Relaxed structures: GaAs0.875Sb0.125/Al0.5Ga0.5As0.75Sb0.25 on GaAs(001)

Each layer is strained to the substrate's lattice, and an alloy is one quasirandom cell.

A superlattice of the two layers (Al12As40Ga36Sb8), relaxed in r2SCAN:
96
Lattice="7.9917 0 0 0 7.9917 0 0 0 34.9654" pbc="T T T"
Ga 0.11 3.995 0.644
Ga 3.884 4.009 0.657
Ga 3.996 7.973 0.711
Ga 7.99 7.988 0.696
Sb 5.994 4.01 2.132
As 1.996 7.982 2.137
As 5.994 7.983 2.144
As 1.995 4.003 2.175
Ga 5.984 1.919 3.635
Ga 2.006 1.986 3.573
Ga 1.994 6.005 3.595
Ga 5.997 6.079 3.666
As 0.012 1.98 5
As 3.983 1.981 5.042
As 0.015 6.012 5.055
As 3.981 6.012 5.052
Ga 0.001 3.969 6.43
Ga 0.012 0.027 6.454
Ga 3.985 0.002 6.484
Ga 3.996 3.994 6.463
As 1.981 0.023 7.877
As 6.011 0.019 7.878
As 1.981 3.975 7.879
As 6.013 3.975 7.878
Ga 1.919 6.01 9.245
Ga 1.995 1.982 9.334
Ga 5.997 1.994 9.348
Ga 6.084 5.995 9.264
As 0.011 1.978 10.768
As 3.983 1.966 10.775
As 0.018 6.017 10.76
Sb 3.99 6.009 10.775
Ga 0.063 3.996 12.143
Ga 0.004 0.005 12.246
Ga 3.908 3.895 12.235
Ga 3.996 0.082 12.338
As 1.978 0.022 13.725
As 6.015 0.028 13.734
As 1.964 3.978 13.669
Sb 6.006 3.983 13.72
Ga 1.968 2.027 15.145
Ga 1.996 5.97 15.105
Ga 5.991 6.086 15.22
Ga 6.018 1.921 15.264
As 3.958 2.004 16.601
As 0.033 5.989 16.591
As 3.96 5.992 16.592
As 0.035 2.006 16.651
Al 0.12 7.974 18.003
Al 3.876 7.99 17.996
Ga 4.003 4.001 18.056
Al 7.986 4.016 18.061
As 1.996 4.004 19.472
As 5.997 4.003 19.523
As 1.998 7.989 19.525
Sb 5.993 7.979 19.51
Al 1.988 2.018 20.905
Ga 2.006 5.977 20.927
Ga 6 2.076 21.034
Ga 5.99 5.909 21.06
As 0.05 2.018 22.408
As 3.946 2.017 22.365
As 0.053 5.976 22.414
As 3.949 5.977 22.421
Al 0.108 0.001 23.822
Ga 3.923 0.028 23.802
Ga 3.906 3.97 23.82
Ga 0.102 3.998 23.853
As 2.021 0.024 25.348
As 2.022 3.97 25.344
Sb 5.988 0.028 25.365
Sb 5.981 3.967 25.363
Al 2.085 5.976 26.726
Al 2.01 2.016 26.826
Ga 5.879 5.991 26.943
Al 5.996 2 27.06
As 0.072 2.034 28.367
As 3.935 2.02 28.37
Sb 0.044 5.973 28.354
As 3.912 5.968 28.362
Al 3.883 7.989 29.748
Al 0.123 0.104 29.837
Al 0.018 3.908 29.944
Ga 3.961 3.993 29.86
As 2.029 0.021 31.319
Sb 5.975 0.01 31.306
As 5.969 3.967 31.324
As 2.011 3.976 31.359
Ga 1.999 6.012 32.739
Al 2.021 1.978 32.777
Ga 5.991 5.903 32.824
Ga 5.96 2.071 32.867
As 0.028 1.993 34.211
As 0.03 5.992 34.205
As 3.964 5.993 34.207
As 3.957 1.991 34.261
